Relaxed structures: P42/mnm TaO2(100) on R-3c GaF3(0001)

3 cells of TaO2(100) on 2 of GaF3(0001), with [010] along [11-20]; the film is strained by −2.3% and −2.4% in the plane and +2.9% along its normal. The learned potential PET-MAD placed the film on the substrate, for up to three pairs of terminations. DFT then relaxed up to 6 Å on each side of the interface, with the rest of the substrate held and the rest of the film rigid, and the same atoms of each slab alone.

The interface (54 F, 18 Ga, 30 O and 15 Ta atoms), relaxed in r2SCAN+rVV10:
117
Lattice="-2.4146 4.1822 0 -7.2437 -4.1822 0 0 0 46.08" pbc="T T F"
F -2.35 1.768 6.645
F -6.231 1.09 6.853
F -6.627 -2.893 7.237
Ga -5.06 -2.871 8.036
Ga -2.309 1.433 8.308
F -3.035 -0.051 9.087
F -7.895 -0.137 9.197
F -3.34 2.666 9.202
F -5.657 -1.535 9.284
F -5.805 1.536 9.305
F -0.857 1.457 9.384
Ga -4.891 2.735 10.333
Ga -7.169 -1.378 10.384
F -8.748 -1.25 11.449
F -1.539 -0.184 11.411
F -4.158 1.381 11.439
F -6.571 -2.794 11.474
F -3.959 -1.239 11.464
F -6.358 -0.098 11.472
Ga -2.424 4.17 12.544
Ga -4.825 0.012 12.567
F -5.487 -1.394 13.647
F -8.122 0.128 13.647
F -3.293 0.128 13.647
F -5.708 1.266 13.647
F -0.879 1.266 13.647
F -3.072 2.788 13.647
Ga -4.829 -2.788 14.746
Ga -2.415 1.394 14.746
F -6.365 -2.66 15.845
F -3.95 -1.522 15.845
F -6.586 0 15.845
F -1.757 0 15.845
F -3.951 1.522 15.845
F -1.536 2.66 15.845
Ga -7.244 -1.394 16.943
Ga -2.415 -1.394 16.943
F -7.901 -2.788 18.042
F -5.708 -1.266 18.042
F -8.122 -0.128 18.042
F -3.293 -0.128 18.042
F -5.487 1.394 18.042
F -3.293 2.916 18.042
Ga -4.829 0 19.141
Ga 0 0 19.141
F -6.365 -2.916 20.24
F -4.172 -1.394 20.24
F -6.365 0.128 20.24
F -1.536 0.128 20.24
F -3.951 1.266 20.24
F -1.757 2.788 20.24
Ga -4.83 -2.785 21.325
Ga -2.416 1.395 21.343
F -8.111 -2.631 22.413
F -5.695 -1.503 22.409
F -7.898 0.013 22.428
F -3.067 -0.009 22.421
F -5.732 1.518 22.441
F -3.323 2.628 22.449
Ga -7.21 -1.368 23.509
Ga -2.46 -1.404 23.544
F -6.544 -2.783 24.57
F -8.771 -1.312 24.583
F -3.971 -1.221 24.65
F -6.367 -0.123 24.645
F -1.548 -0.095 24.569
F -4.221 1.412 24.669
Ga -9.644 -0.017 25.59
Ga -4.858 0.037 25.819
F -8.083 0.038 26.746
F -3.193 2.828 26.761
F -5.669 1.41 26.918
O -5.558 -1.301 27.045
O -0.668 1.151 26.992
O -3.339 -0.009 27.05
Ta -6.285 -2.787 28.168
Ta -1.685 -0.138 28.163
Ta -3.998 -1.439 28.341
O -9.513 -0.245 29.121
O -7.067 0.998 29.226
O -4.573 2.427 29.217
O -7.072 -1.711 29.553
O -2.217 1.081 29.552
O -4.657 -0.302 29.782
Ta -1.579 2.731 30.661
Ta -6.499 -0.151 30.762
Ta -3.858 1.368 30.759
O -8.185 0.217 31.734
O -5.699 1.508 31.682
O -3.341 3.014 31.734
O -5.724 -1.216 32.231
O -3.328 0.166 32.231
O -0.914 1.585 32.225
Ta -6.393 -2.865 33.262
Ta -3.978 -1.471 33.262
Ta -1.564 -0.077 33.262
O -7.029 1.018 34.282
O -4.614 2.412 34.282
O -2.2 3.806 34.282
O -7.01 -1.799 34.84
O -4.595 -0.405 34.84
O -2.181 0.989 34.84
Ta -6.401 -0.065 35.784
Ta -3.987 1.329 35.784
Ta -1.572 2.723 35.784
O -8.224 0.3 36.769
O -5.81 1.694 36.769
O -3.395 3.088 36.769
O -5.889 -0.954 37.552
O -3.475 0.44 37.552
O -1.06 1.834 37.552
Ta -6.429 -2.801 38.198
Ta -4.015 -1.407 38.198
Ta -1.6 -0.013 38.198
O -4.988 -2.512 39.458
O -2.573 -1.118 39.458
O -0.159 0.276 39.458

The strained slab of P42/mnm TaO2(100) alone (30 O and 15 Ta atoms), relaxed in r2SCAN+rVV10:
45
Lattice="-2.4146 4.1822 0 -7.2437 -4.1822 0 0 0 25.6" pbc="T T F"
O -7.729 -3.191 6.548
O -5.439 -1.89 6.54
O -3.137 -0.147 6.823
Ta -4.059 -1.547 7.766
Ta -1.469 -0.044 7.765
Ta -6.435 -2.79 8.043
O -4.533 2.277 8.405
O -9.335 -0.513 8.616
O -6.961 0.852 8.617
O -4.604 -0.462 9.25
O -2.126 0.97 9.249
O -7.081 -1.676 9.416
Ta -3.983 1.322 10.213
Ta -6.271 0.044 10.326
Ta -1.731 2.667 10.327
O -8.155 0.184 11.186
O -5.773 1.707 11.243
O -3.421 3.066 11.242
O -8.176 -2.547 11.806
O -5.778 -1.164 11.807
O -3.363 0.25 11.832
Ta -6.415 -2.826 12.818
Ta -4.001 -1.432 12.818
Ta -1.586 -0.038 12.818
O -7.051 1.057 13.838
O -4.637 2.451 13.838
O -2.222 3.845 13.838
O -7.032 -1.761 14.397
O -4.618 -0.367 14.397
O -2.203 1.027 14.397
Ta -6.424 -0.026 15.34
Ta -4.009 1.368 15.34
Ta -1.594 2.762 15.34
O -8.247 0.339 16.325
O -5.832 1.733 16.325
O -3.418 3.127 16.325
O -5.912 -0.916 17.108
O -3.497 0.478 17.108
O -1.082 1.873 17.108
Ta -6.452 -2.762 17.754
Ta -4.037 -1.368 17.754
Ta -1.623 0.026 17.754
O -5.01 -2.473 19.015
O -2.596 -1.079 19.015
O -0.181 0.315 19.015

The interface (54 F, 18 Ga, 30 O and 15 Ta atoms), relaxed in r2SCAN+rVV10:
117
Lattice="-2.4146 4.1822 0 -7.2437 -4.1822 0 0 0 48" pbc="T T F"
F -2.761 1.756 6.61
Ga -2.942 1.624 8.312
F -4.866 1.696 8.771
F -6.285 -0.956 8.852
F -3.13 -0.043 9.059
F -1.159 1.669 9.05
F -3.103 3.182 9.316
Ga -7.276 -1.469 10.17
Ga -2.387 -1.306 10.208
F -6.594 -2.882 11.171
F -3.976 -1.255 11.201
F -8.738 -1.246 11.315
F -6.412 -0.147 11.311
F -4.171 1.428 11.277
F -1.612 -0.072 11.414
Ga -4.849 0.008 12.34
Ga -0.009 0.009 12.402
F -5.455 -1.404 13.449
F -8.13 0.139 13.472
F -3.324 0.142 13.464
F -5.721 1.26 13.462
F -0.863 1.294 13.484
F -3.064 2.785 13.471
Ga -4.829 -2.788 14.57
Ga -2.415 1.394 14.57
F -6.365 -2.66 15.669
F -3.95 -1.522 15.669
F -6.586 0 15.669
F -1.757 0 15.669
F -3.951 1.522 15.669
F -1.536 2.66 15.669
Ga -7.244 -1.394 16.768
Ga -2.415 -1.394 16.768
F -7.901 -2.788 17.867
F -5.708 -1.266 17.867
F -8.122 -0.128 17.867
F -3.293 -0.128 17.867
F -5.487 1.394 17.867
F -3.293 2.916 17.867
Ga -4.829 0 18.966
Ga 0 0 18.966
F -6.365 -2.916 20.064
F -4.172 -1.394 20.064
F -6.365 0.128 20.064
F -1.536 0.128 20.064
F -3.951 1.266 20.064
F -1.757 2.788 20.064
Ga -4.829 -2.788 21.163
Ga -2.415 1.394 21.163
F -8.133 -2.623 22.297
F -5.675 -1.51 22.256
F -7.894 0.013 22.275
F -3.106 -0.001 22.264
F -5.72 1.502 22.284
F -3.312 2.638 22.288
Ga -2.464 -1.399 23.342
Ga -7.186 -1.36 23.359
F -6.265 -0.134 24.44
F -1.595 -0.062 24.375
F -6.519 -2.776 24.485
F -8.677 -1.195 24.53
F -4.181 1.487 24.543
F -3.941 -1.289 24.575
Ga -0.102 0.026 25.438
Ga -4.734 0.057 25.609
F -3.112 0.189 26.588
F -2.884 2.832 26.608
F -7.9 -2.889 26.655
F -5.803 0.184 26.974
Ga -2.235 1.403 27.784
F -8.77 -1.281 28.736
F -3.89 1.612 28.69
O -1.563 0.229 29.025
O -6.201 -2.791 29.104
O -3.891 -1.387 29.146
Ta -9.555 -0.017 30.169
Ta -4.588 2.852 30.16
Ta -4.786 -2.55 30.293
O -7.691 -0.195 31.075
O -5.369 1.142 31.052
O -2.855 2.467 31.116
O -7.676 -3.027 31.627
O -2.921 -0.29 31.633
O -5.403 -1.49 31.739
Ta -7.241 -1.348 32.701
Ta -4.598 0.174 32.695
Ta -2.248 1.413 32.689
O -6.445 0.324 33.593
O -8.926 -1.021 33.675
O -4.045 1.797 33.674
O -6.467 -2.415 34.184
O -4.064 -1.026 34.183
O -1.636 0.357 34.246
Ta -7.114 -4.093 35.224
Ta -4.699 -2.699 35.224
Ta -2.285 -1.305 35.224
O -7.75 -0.21 36.244
O -5.335 1.184 36.244
O -2.921 2.578 36.244
O -7.731 -3.028 36.803
O -5.316 -1.634 36.803
O -2.901 -0.24 36.803
Ta -7.122 -1.293 37.746
Ta -4.707 0.101 37.746
Ta -2.293 1.495 37.746
O -8.945 -0.928 38.731
O -6.53 0.466 38.731
O -4.116 1.86 38.731
O -6.61 -2.183 39.514
O -4.196 -0.789 39.514
O -1.781 0.605 39.514
Ta -7.15 -4.03 40.16
Ta -4.736 -2.636 40.16
Ta -2.321 -1.241 40.16
O -8.123 0.441 41.42
O -5.709 1.835 41.42
O -3.294 3.229 41.42
